Relaxed structures from a DFT study of these cases:
- an O vacancy with added F near the interface of amorphous Al2O3 on amorphous InGaZn4O7
- an O vacancy near the interface of amorphous Al2O3 on amorphous InGaZn4O7

They can include metastable forms and reference structures, such as a clean host or a free molecule. Learned potentials proposed many of the starting structures, and made any amorphous part.

A periodic cell (Al52FGa11In11O155Zn44, charge -1), relaxed in HSE06:
274
Lattice="11 0 0 0 11 0 0 0 25.5228" pbc="T T T"
Al 3.621 1.344 0.007
Zn 3.565 4.394 0.042
Zn 0.55 1.328 0.168
O 5.521 3.9 0.16
O 8.564 7.746 0.15
Al 10.688 4.583 0.318
Zn 2.21 6.995 0.398
Zn 10.51 7.902 0.442
Zn 5.082 8.62 0.356
Ga 6.638 0.477 0.488
O 7.003 9.711 0.552
In 7.552 5.788 0.664
O 3.198 8.851 0.765
Zn 8.616 2.255 1.419
O 2.989 5.612 1.417
O 5.986 7.188 1.387
O 3.959 1.854 1.662
O 10.434 1.519 1.791
O 7.765 3.927 2.047
O 6.854 1.337 2.086
O 10.882 4.47 2.09
O 0.886 7.592 2.092
In 7.752 8.415 2.09
In 5.711 3.181 2.276
Zn 4.46 6.509 2.382
O 8.572 6.514 2.494
Zn 1.368 5.678 2.59
Zn 2.394 8.911 2.635
Zn 10.748 10.873 2.797
O 9.556 9.323 2.919
Ga 3.063 0.966 3.033
O 1.699 10.695 2.968
Zn 0.347 2.768 3.114
O 4.858 4.861 3.309
In 8.944 4.787 3.617
Zn 10.55 7.719 3.574
O 3.81 7.903 3.628
O 6.973 9.548 3.602
Zn 6.303 0.622 3.835
O 2.194 2.455 3.772
O 4.4 10.999 3.814
O 5.539 2.527 4.358
Zn 5.323 8.915 4.442
O 1.949 5.465 4.458
O 10.201 3.325 4.598
Ga 8.65 9.991 4.563
In 3.417 3.86 4.687
O 10.286 0.141 4.761
Zn 5.781 5.7 4.817
O 9.961 6.314 4.946
O 0.96 8.4 4.873
Zn 2.621 7.304 5.103
O 7.695 0.434 5.264
O 7.585 4.977 5.259
Zn 0.976 10.329 5.306
O 6.388 7.348 5.544
Zn 4.268 0.457 5.702
In 0.353 4.804 5.76
O 8.954 8.623 5.757
Zn 9.427 1.587 5.882
Ga 8.167 6.83 5.879
O 4.667 4.653 6.087
O 2.422 0.249 6.216
In 6.447 3.2 6.19
O 5.194 9.784 6.169
In 10.759 7.94 6.607
O 1.882 3.6 6.659
O 3.317 7.792 6.841
Zn 6.697 10.935 6.91
O 5.306 1.487 7.005
Zn 1.523 1.698 7.039
F 9.861 4.352 7.112
O 8.051 2.207 7.189
Zn 5.384 8.183 7.216
O 0.701 6.258 7.385
O 0.737 9.526 7.448
Zn 2.775 9.615 7.457
O 10.698 1.48 7.567
O 8.763 6.935 7.714
Zn 4.744 5.158 7.962
O 6.304 4.067 8.184
Zn 2.401 6.827 8.23
O 6.798 9.73 8.444
Zn 9.622 2.876 8.478
Ga 2.006 3.877 8.523
O 5.655 6.803 8.528
Zn 4.222 1.197 8.572
Zn 0.029 10.872 8.637
Zn 7.362 5.647 8.845
O 2.56 2.149 8.914
Zn 6.974 2.387 8.866
Zn 10.29 5.665 8.866
O 3.846 10.313 8.932
O 3.185 5.141 9.115
In 8.327 8.534 9.093
O 0.478 4.07 9.475
O 8.772 4.478 9.459
O 9.522 10.12 9.703
O 2.413 7.748 9.872
O 5.652 1.42 9.958
O 8.563 2.042 10.112
Zn 5.719 10.265 10.087
O 10.498 7.079 10.233
O 1.176 10.976 10.248
O 7.562 7.142 10.414
Zn 5.555 7.305 10.397
In 2.86 9.631 10.698
Ga 8.576 0.367 10.823
In 2.13 1.714 10.975
Ga 1.118 7.252 11.042
Ga 8.433 3.684 11.148
Zn 3.49 5.12 11.213
O 4.779 8.868 11.248
Ga 5.39 2.473 11.427
O 6.607 3.872 11.418
Zn 0.408 4.426 11.403
Zn 10.794 9.954 11.374
O 7.178 10.407 11.391
O 3.697 3.197 11.544
Zn 9.039 6.94 11.678
O 3.454 0.334 11.843
O 9.609 4.948 11.907
O 4.965 6.159 11.939
O 1.206 8.804 12.032
O 1.736 5.786 12.076
O 9.8 0.396 12.182
O 0.718 2.661 12.171
O 9.418 8.624 12.65
Zn 6.478 5.311 12.795
O 8.48 2.632 12.927
Zn 4.737 7.863 12.973
Zn 7.763 9.57 13.023
Ga 10.195 1.946 13.113
O 5.617 1.631 13.166
Al 4.092 0.552 13.44
O 7.988 6.235 13.656
Zn 0.04 8.583 13.682
Zn 9.665 5.309 13.837
O 3.026 7.549 13.901
Al 2.024 6.086 14.03
Ga 7.114 2.424 14.128
Zn 4.301 3.263 14.078
O 6.335 8.337 14.113
Zn 1.547 2.728 14.154
O 3.164 1.68 14.309
O 2.733 4.448 14.259
O 0.253 6.692 14.272
O 10.584 3.785 14.424
O 6.182 4.066 14.355
O 4.224 10.007 14.354
O 0.176 1.276 14.454
O 7.229 10.633 14.621
O 1.245 9.649 14.838
Al 7.553 7.325 14.99
Al 2.86 8.938 14.957
Al 5.793 9.772 15.253
Al 0.375 0.015 15.569
O 7.795 1.888 15.786
O 9.004 7.853 15.872
Al 8.131 0.182 15.993
O 4.353 5.69 16.029
O 1.857 6.024 16.031
O 9.724 10.437 15.978
Al 10.779 3.802 16.136
Al 5.898 4.779 16.064
Al 0.229 6.715 16.085
O 4.59 3.247 16.174
Al 2.977 4.434 16.164
O 1.505 3.271 16.289
O 6.806 6.381 16.251
O 5.336 0.175 16.562
O 10.12 5.449 16.623
O 3.176 8.434 16.603
O 6.327 8.9 16.705
O 7.404 4.167 16.979
Al 9.729 8.974 16.975
O 0.922 0.545 17.072
Al 4.843 1.787 17.121
O 0.332 8.206 17.075
O 9.855 2.897 17.254
Al 3.488 6.492 17.405
Al 1.625 2.007 17.546
Al 7.969 2.551 17.525
Al 8.546 5.384 17.547
O 7.737 10.991 17.733
Al 6.405 7.46 17.798
Al 1.921 8.664 17.841
O 3.291 1.536 17.956
O 3.077 4.724 17.953
Al 6.076 10.245 17.978
O 6.174 2.344 18.211
O 5.001 6.578 18.446
O 7.764 6.6 18.58
O 2.403 7.199 18.628
O 9.491 9.434 18.676
O 1.093 2.94 18.942
O 2.217 10.041 18.854
O 8.793 1.895 19.079
Al 10.194 3.079 19.105
O 9.156 4.577 19.102
O 5.991 8.825 19.085
Al 8.938 0.136 19.236
O 5.09 0.135 19.328
Al 3.331 0.344 19.264
Al 2.51 4.186 19.504
Al 5.736 3.095 19.724
O 3.943 3.098 20.113
O 6.44 4.69 20.052
O 1.129 5.297 20.072
Al 5.181 5.93 20.074
Al 10.008 8.506 20.067
Al 8.172 5.63 20.152
O 0.732 8.416 20.157
O 10.675 0.256 20.265
Al 2.025 6.959 20.335
Al 1.178 10.15 20.433
O 9.335 6.997 20.461
O 3.564 5.568 20.635
Al 5.046 8.634 20.565
O 7.761 10.807 20.555
O 2.447 0.418 20.8
Al 6.111 0.339 20.866
O 10.519 3.032 20.942
O 3.32 8.32 20.973
O 5.908 2.063 21.146
O 5.857 7.148 21.184
Al 0.559 4.364 21.422
O 9.521 9.188 21.641
Al 10.743 1.431 21.666
O 5.298 9.978 21.651
Al 4.264 2.621 21.848
O 2.178 3.763 22.03
O 8.368 5.549 22.015
O 1.838 6.638 22.135
Al 9.031 7.295 22.184
Al 8.411 10.484 22.223
O 0.942 10.08 22.367
O 9.235 1.127 22.521
Al 3.279 5.326 22.503
Al 2.345 0.319 22.594
Al 2.987 8.053 22.745
O 3.96 1.141 22.77
O 4.712 4.072 22.811
O 1.066 1.624 22.92
O 6.838 0.317 22.973
O 10.775 4.82 22.953
O 7.634 7.933 22.994
Al 5.98 7.207 23.074
O 4.218 6.809 23.151
Al 8.945 4.588 23.337
O 10.443 7.491 23.257
O 7.55 3.375 23.388
Al 10.616 9.302 23.372
Al 5.067 10.546 23.375
Al 7.894 1.655 23.539
O 3.262 9.829 23.464
Al 0.825 6.356 23.652
Al 1.648 3.269 23.762
O 8.965 9.941 23.886
Al 6.038 4.213 23.996
O 2.271 5.084 24.073
O 5.751 8.854 24.071
O 6.549 5.869 24.191
O 1.948 7.857 24.215
Al 7.703 8.877 24.545
O 3.025 2.744 24.742
Al 2.121 9.562 24.988
O 5.046 0.397 25.06
O 0.394 3.162 25.078
O 9.073 4.734 25.111
O 0.3 9.522 25.077
O 8.005 1.457 25.256
O 2.172 0.326 25.416
O 0.338 6.155 25.409

A periodic cell (Al52FGa11In11O155Zn44, net moment 1 μB), relaxed in HSE06:
274
Lattice="11 0 0 0 11 0 0 0 25.5228" pbc="T T T"
Al 3.61 1.348 0.008
Zn 3.546 4.396 0.034
Zn 0.534 1.33 0.13
O 5.489 3.885 0.158
O 8.559 7.779 0.179
Al 10.68 4.599 0.308
Zn 2.228 6.981 0.362
Zn 10.512 7.914 0.426
Zn 5.081 8.643 0.371
Ga 6.633 0.504 0.487
O 6.997 9.737 0.581
In 7.57 5.844 0.669
O 3.188 8.847 0.771
Zn 8.607 2.303 1.397
O 2.979 5.617 1.425
O 6.001 7.224 1.432
O 3.95 1.849 1.666
O 10.424 1.541 1.776
O 7.75 3.978 2.038
O 6.857 1.368 2.091
O 10.855 4.492 2.087
O 0.854 7.61 2.095
In 7.746 8.471 2.129
In 5.689 3.2 2.244
Zn 4.453 6.519 2.375
O 8.619 6.582 2.54
Zn 1.345 5.71 2.577
Zn 2.365 8.902 2.619
Zn 10.702 10.904 2.776
Ga 3.051 0.962 3.026
O 9.53 9.367 2.98
O 1.664 10.69 3.033
Zn 0.36 2.796 3.065
O 4.847 4.871 3.313
In 8.935 4.808 3.612
Zn 10.494 7.708 3.556
O 3.792 7.904 3.627
O 6.974 9.615 3.675
Zn 6.276 0.618 3.81
O 2.176 2.452 3.758
O 4.378 10.967 3.803
O 5.453 2.496 4.31
Zn 5.281 8.936 4.442
O 1.907 5.467 4.457
O 10.229 3.335 4.583
In 3.377 3.881 4.658
Ga 8.662 10.043 4.65
O 10.265 0.189 4.783
Zn 5.77 5.722 4.809
O 0.936 8.396 4.861
O 9.93 6.314 4.994
Zn 2.603 7.297 5.093
O 7.559 4.951 5.235
Zn 1.03 10.344 5.16
O 7.595 0.441 5.383
O 6.401 7.355 5.548
Zn 4.247 0.472 5.68
In 0.333 4.811 5.794
O 8.95 8.652 5.821
Zn 9.684 1.761 5.853
Ga 8.175 6.832 5.892
In 6.353 3.189 6.087
O 4.644 4.644 6.074
O 2.405 0.237 6.185
O 5.06 9.732 6.199
In 10.782 7.969 6.609
O 1.872 3.589 6.663
O 3.307 7.72 6.839
O 8.027 2.103 6.906
Zn 6.575 10.812 6.942
O 5.299 1.467 6.995
Zn 1.569 1.668 7.076
F 9.863 4.155 7.116
Zn 5.365 8.102 7.217
O 0.653 6.24 7.415
Zn 2.827 9.592 7.417
O 0.799 9.48 7.502
O 10.727 1.488 7.617
O 8.753 6.896 7.728
Zn 4.778 5.094 7.964
O 6.398 4.012 8.077
Zn 2.384 6.805 8.244
Ga 2.043 3.861 8.519
O 5.674 6.728 8.536
O 6.757 9.635 8.451
Zn 4.243 1.182 8.591
Zn 0.06 10.825 8.642
Zn 9.962 2.907 8.738
Zn 7.045 2.393 8.835
Zn 7.393 5.629 8.827
O 2.573 2.13 8.909
Zn 10.275 5.707 8.883
O 3.855 10.303 8.928
O 3.212 5.12 9.107
In 8.341 8.513 9.112
O 0.506 4.046 9.491
O 8.806 4.463 9.462
O 9.524 10.113 9.687
O 5.708 1.427 9.923
O 2.424 7.718 9.885
O 8.597 2.034 10.039
Zn 5.717 10.237 10.1
O 10.496 7.083 10.26
O 1.187 10.975 10.261
O 7.573 7.118 10.422
Zn 5.568 7.274 10.4
In 2.866 9.615 10.688
Ga 8.588 0.365 10.805
In 2.151 1.7 10.994
Ga 1.123 7.255 11.061
Ga 8.433 3.687 11.16
Zn 3.5 5.112 11.233
O 4.786 8.842 11.239
Ga 5.407 2.46 11.408
O 6.607 3.88 11.374
Zn 0.427 4.433 11.448
Zn 10.801 9.964 11.398
O 7.189 10.411 11.377
O 3.712 3.184 11.506
Zn 9.031 6.946 11.714
O 3.501 0.321 11.815
O 9.619 4.941 11.912
O 4.972 6.148 11.949
O 1.217 8.809 12.038
O 9.816 0.434 12.15
O 1.748 5.783 12.078
O 0.734 2.662 12.171
O 9.428 8.65 12.647
Zn 6.484 5.302 12.796
O 8.466 2.618 12.889
Zn 4.746 7.857 12.978
Zn 7.763 9.581 13.024
O 5.634 1.627 13.144
Ga 10.2 1.969 13.127
Al 4.119 0.538 13.423
O 7.999 6.242 13.641
Zn 0.044 8.579 13.693
Zn 9.672 5.307 13.848
O 3.032 7.545 13.899
Al 2.034 6.082 14.046
Ga 7.119 2.414 14.122
Zn 4.311 3.256 14.09
O 6.349 8.34 14.108
Zn 1.562 2.701 14.168
O 3.182 1.668 14.28
O 6.19 4.06 14.349
O 2.734 4.436 14.253
O 0.25 6.678 14.26
O 4.235 9.998 14.347
O 0.194 1.248 14.433
O 10.542 3.738 14.414
O 7.228 10.644 14.615
O 1.251 9.636 14.847
Al 7.563 7.325 14.988
Al 2.869 8.932 14.958
Al 5.801 9.773 15.256
Al 0.376 0.004 15.571
O 7.806 1.891 15.775
O 9.027 7.837 15.863
Al 8.135 0.184 15.991
O 4.352 5.686 16.025
O 1.851 6.02 16.018
O 9.723 10.427 15.973
Al 10.767 3.782 16.128
Al 5.901 4.777 16.064
Al 0.218 6.713 16.081
O 4.589 3.241 16.168
Al 2.974 4.433 16.163
O 6.807 6.38 16.242
O 1.498 3.264 16.277
O 5.336 0.17 16.561
O 10.115 5.431 16.602
O 3.186 8.427 16.603
O 6.357 8.904 16.704
O 7.403 4.163 16.98
Al 9.731 8.968 16.977
O 0.915 0.548 17.07
Al 4.841 1.784 17.123
O 0.334 8.199 17.077
O 9.851 2.885 17.258
Al 3.498 6.492 17.409
Al 1.62 2.007 17.547
Al 7.964 2.543 17.53
Al 8.549 5.377 17.546
O 7.738 0.012 17.732
Al 6.412 7.461 17.797
Al 1.925 8.66 17.838
O 3.073 4.725 17.948
O 3.287 1.537 17.953
Al 6.082 10.248 17.979
O 6.169 2.345 18.212
O 5.01 6.573 18.444
O 7.773 6.603 18.572
O 2.409 7.199 18.628
O 9.484 9.437 18.675
O 2.214 10.041 18.849
O 1.09 2.946 18.939
O 8.786 1.903 19.092
Al 10.192 3.081 19.108
O 9.163 4.584 19.102
O 5.986 8.826 19.081
Al 8.937 0.143 19.24
O 5.087 0.136 19.326
Al 3.328 0.343 19.258
Al 2.507 4.19 19.501
Al 5.736 3.103 19.724
O 3.941 3.108 20.114
O 6.443 4.697 20.055
O 1.13 5.302 20.071
Al 5.183 5.936 20.08
Al 10.002 8.512 20.07
Al 8.172 5.635 20.151
O 0.727 8.418 20.156
O 10.67 0.259 20.266
Al 2.022 6.964 20.334
Al 1.175 10.152 20.427
O 9.326 7.005 20.468
O 3.564 5.578 20.639
Al 5.044 8.642 20.567
O 7.755 10.812 20.557
O 2.443 0.424 20.794
Al 6.104 0.346 20.861
O 10.52 3.037 20.945
O 3.316 8.332 20.973
O 5.905 2.07 21.148
O 5.853 7.158 21.192
Al 0.556 4.372 21.42
O 9.513 9.195 21.648
Al 10.738 1.435 21.666
O 5.297 9.986 21.656
Al 4.264 2.631 21.849
O 2.171 3.772 22.036
O 8.356 5.559 22.02
O 1.833 6.646 22.135
Al 9.019 7.304 22.189
Al 8.403 10.495 22.226
O 0.941 10.083 22.363
O 9.228 1.137 22.523
Al 3.275 5.337 22.504
Al 2.342 0.324 22.583
Al 2.979 8.068 22.741
O 3.954 1.151 22.773
O 4.706 4.083 22.819
O 1.058 1.623 22.929
O 6.832 0.327 22.983
O 10.771 4.831 22.954
O 7.629 7.936 23.017
Al 5.972 7.219 23.085
O 4.21 6.825 23.16
Al 8.941 4.598 23.336
O 10.431 7.501 23.266
O 7.544 3.391 23.397
Al 10.608 9.313 23.366
Al 5.064 10.562 23.377
Al 7.886 1.67 23.535
O 3.257 9.844 23.472
Al 0.814 6.367 23.644
Al 1.635 3.276 23.758
O 8.957 9.954 23.892
Al 6.03 4.225 24.006
O 2.268 5.097 24.079
O 5.752 8.871 24.09
O 6.527 5.885 24.224
O 1.936 7.873 24.21
Al 7.695 8.896 24.556
O 2.998 2.743 24.751
Al 2.114 9.571 24.988
O 5.041 0.409 25.067
O 0.376 3.173 25.074
O 9.065 4.762 25.112
O 0.292 9.542 25.075
O 8 1.479 25.256
O 0.34 6.167 25.409
O 2.166 0.323 25.46

A periodic cell (Al52FGa11In11O155Zn44, charge +1), relaxed in HSE06:
274
Lattice="11 0 0 0 11 0 0 0 25.5228" pbc="T T T"
Al 3.618 1.35 0.001
Zn 3.555 4.404 0.025
Zn 0.53 1.324 0.068
O 5.493 3.882 0.154
O 8.563 7.793 0.197
Al 10.688 4.617 0.285
Zn 2.253 6.969 0.332
Zn 10.525 7.928 0.41
Zn 5.09 8.657 0.377
Ga 6.652 0.523 0.461
O 7.005 9.754 0.602
In 7.586 5.87 0.665
O 3.199 8.845 0.768
Zn 8.626 2.338 1.368
O 2.995 5.623 1.425
O 6.024 7.251 1.467
O 10.437 1.554 1.745
O 3.972 1.833 1.665
O 7.759 4.007 2.032
O 6.875 1.388 2.072
O 10.862 4.52 2.063
O 0.865 7.617 2.096
In 7.75 8.5 2.146
In 5.694 3.209 2.222
Zn 4.465 6.519 2.374
Zn 1.357 5.725 2.568
O 8.652 6.624 2.584
Zn 2.381 8.891 2.603
Zn 10.709 10.907 2.712
Ga 3.05 0.953 3.004
Zn 0.406 2.825 2.98
O 9.545 9.374 2.969
O 1.659 10.679 3.032
O 4.856 4.862 3.308
Zn 10.486 7.685 3.528
In 8.951 4.817 3.606
O 3.808 7.901 3.633
Zn 6.196 0.599 3.71
O 2.181 2.441 3.737
O 7.017 9.693 3.74
O 4.345 10.92 3.8
O 5.41 2.448 4.285
O 10.326 3.391 4.528
O 1.913 5.468 4.458
Zn 5.302 8.912 4.454
In 3.374 3.875 4.63
Ga 8.726 10.043 4.639
O 10.264 0.193 4.751
Zn 5.786 5.698 4.801
O 0.929 8.389 4.862
O 9.926 6.329 5.031
Zn 2.603 7.295 5.084
Zn 1.062 10.337 5.09
O 7.569 4.93 5.228
O 7.516 0.467 5.484
O 6.402 7.345 5.533
Zn 4.236 0.454 5.676
Zn 9.948 1.862 5.774
In 0.34 4.825 5.813
O 8.938 8.682 5.848
Ga 8.18 6.837 5.889
O 8 1.728 6
In 6.35 3.145 6.042
O 4.652 4.604 6.059
O 2.394 0.221 6.186
O 5.042 9.699 6.208
In 10.781 7.967 6.605
O 1.854 3.574 6.675
O 3.295 7.693 6.845
O 5.319 1.431 7.016
F 9.803 4.006 7.041
Zn 1.584 1.646 7.113
Zn 6.45 10.748 7.081
Zn 5.334 8.042 7.211
O 0.625 6.22 7.439
Zn 2.801 9.568 7.433
O 0.793 9.452 7.539
O 10.708 1.486 7.611
O 8.75 6.892 7.727
Zn 4.789 5.051 7.94
O 6.467 3.977 7.983
Zn 2.377 6.781 8.255
Ga 2.036 3.856 8.527
O 5.677 6.674 8.532
O 6.74 9.565 8.52
Zn 4.224 1.165 8.608
Zn 0.051 10.814 8.646
Zn 9.96 2.911 8.756
Zn 7.413 5.656 8.806
O 2.56 2.12 8.918
Zn 10.274 5.715 8.922
O 3.848 10.286 8.927
Zn 6.908 2.604 9.141
O 3.23 5.098 9.097
In 8.38 8.497 9.149
O 0.493 4.053 9.492
O 8.793 4.47 9.471
O 9.511 10.133 9.692
O 2.404 7.707 9.887
O 5.638 1.414 9.981
O 8.574 2.041 10.018
Zn 5.71 10.213 10.154
O 10.461 7.116 10.267
O 1.182 10.973 10.261
O 7.565 7.107 10.433
Zn 5.566 7.26 10.397
In 2.856 9.606 10.696
Ga 8.577 0.378 10.81
In 2.133 1.689 11.017
Ga 1.098 7.266 11.067
Ga 8.447 3.699 11.198
Zn 3.486 5.115 11.246
O 4.771 8.818 11.245
O 6.587 3.829 11.304
Zn 10.794 9.986 11.423
O 7.179 10.441 11.406
Ga 5.342 2.426 11.486
O 3.671 3.185 11.522
Zn 0.438 4.431 11.465
O 3.497 0.315 11.835
Zn 9.005 6.958 11.755
O 9.629 4.95 11.919
O 4.977 6.132 11.946
O 1.21 8.819 12.042
O 9.813 0.471 12.14
O 1.737 5.791 12.073
O 0.723 2.665 12.181
O 9.427 8.675 12.652
Zn 6.475 5.282 12.791
O 8.444 2.628 12.889
Zn 4.75 7.842 12.992
Zn 7.762 9.597 13.045
O 5.616 1.613 13.188
Ga 10.188 1.989 13.154
Al 4.096 0.519 13.456
O 7.994 6.241 13.626
Zn 0.04 8.585 13.707
Zn 9.673 5.31 13.864
O 3.028 7.537 13.898
Ga 7.112 2.409 14.147
Zn 4.297 3.249 14.138
Al 2.024 6.081 14.056
O 6.355 8.345 14.109
Zn 1.556 2.692 14.185
O 3.17 1.658 14.305
O 6.185 4.06 14.341
O 2.721 4.432 14.252
O 0.235 6.675 14.25
O 0.195 1.23 14.428
O 10.51 3.714 14.418
O 4.232 9.983 14.364
O 7.225 10.657 14.624
O 1.253 9.628 14.858
Al 7.565 7.324 14.988
Al 2.868 8.916 14.971
Al 5.804 9.776 15.267
Al 0.375 10.998 15.58
O 7.815 1.895 15.782
O 9.044 7.825 15.852
Al 8.139 0.187 16.002
O 4.342 5.689 16.022
O 1.828 6.018 16.005
O 9.72 10.419 15.974
Al 10.755 3.774 16.133
Al 5.895 4.782 16.072
Al 0.196 6.717 16.077
O 4.597 3.246 16.179
Al 2.954 4.449 16.17
O 6.799 6.383 16.235
O 1.489 3.266 16.278
O 5.337 0.171 16.567
O 10.105 5.424 16.59
O 3.188 8.411 16.612
O 6.382 8.911 16.707
O 7.399 4.164 16.983
Al 9.728 8.963 16.982
O 0.907 0.553 17.076
Al 4.843 1.785 17.135
O 0.331 8.195 17.083
O 9.845 2.882 17.269
Al 3.511 6.501 17.418
Al 7.962 2.544 17.544
Al 1.617 2.01 17.553
Al 8.552 5.37 17.553
O 7.74 0.028 17.74
Al 6.419 7.465 17.8
Al 1.922 8.656 17.847
O 3.067 4.735 17.947
O 3.285 1.542 17.956
Al 6.089 10.253 17.986
O 6.17 2.349 18.221
O 5.022 6.569 18.445
O 7.783 6.607 18.566
O 2.416 7.199 18.635
O 9.48 9.441 18.676
O 2.217 10.044 18.846
O 1.091 2.953 18.943
O 8.784 1.911 19.109
Al 10.193 3.084 19.118
O 9.168 4.589 19.108
O 5.985 8.828 19.08
Al 8.941 0.15 19.248
O 5.09 0.141 19.327
Al 3.33 0.344 19.258
Al 2.508 4.195 19.501
Al 5.74 3.113 19.73
O 3.945 3.12 20.116
O 6.45 4.706 20.06
O 1.135 5.307 20.076
Al 5.189 5.944 20.087
Al 10.004 8.52 20.07
Al 8.176 5.644 20.154
O 0.73 8.424 20.153
O 10.674 0.262 20.266
Al 2.026 6.969 20.337
Al 1.18 10.156 20.424
O 9.328 7.015 20.471
O 3.57 5.589 20.645
Al 5.046 8.651 20.57
O 7.755 10.815 20.561
O 2.446 0.431 20.793
Al 6.106 0.354 20.858
O 10.526 3.041 20.955
O 3.318 8.344 20.974
O 5.906 2.077 21.154
O 5.857 7.168 21.198
Al 0.561 4.378 21.422
Al 10.745 1.437 21.667
O 9.517 9.203 21.652
O 5.302 9.995 21.66
Al 4.264 2.642 21.852
O 2.176 3.777 22.044
O 8.354 5.572 22.024
O 1.838 6.656 22.137
Al 9.021 7.315 22.191
Al 8.403 10.501 22.23
O 0.949 10.088 22.362
O 9.234 1.14 22.52
Al 3.282 5.35 22.506
Al 2.35 0.329 22.58
Al 2.982 8.082 22.739
O 3.954 1.163 22.779
O 4.709 4.094 22.823
O 1.061 1.622 22.943
O 6.837 0.337 22.99
O 10.775 4.848 22.953
O 7.634 7.942 23.027
Al 5.975 7.231 23.09
O 4.213 6.841 23.167
Al 8.948 4.609 23.329
O 10.43 7.514 23.272
O 7.55 3.406 23.393
Al 10.611 9.326 23.362
Al 5.07 10.573 23.376
Al 7.891 1.686 23.519
O 3.265 9.854 23.475
Al 0.814 6.382 23.635
Al 1.643 3.284 23.757
O 8.959 9.963 23.898
Al 6.038 4.237 24.004
O 2.276 5.11 24.084
O 5.765 8.884 24.103
O 6.522 5.899 24.243
O 1.935 7.889 24.206
Al 7.7 8.905 24.562
O 2.994 2.748 24.763
Al 2.122 9.578 24.988
O 5.052 0.417 25.064
O 0.373 3.184 25.061
O 9.068 4.779 25.108
O 0.296 9.564 25.076
O 8.018 1.498 25.242
O 0.35 6.185 25.402
O 2.177 0.324 25.476
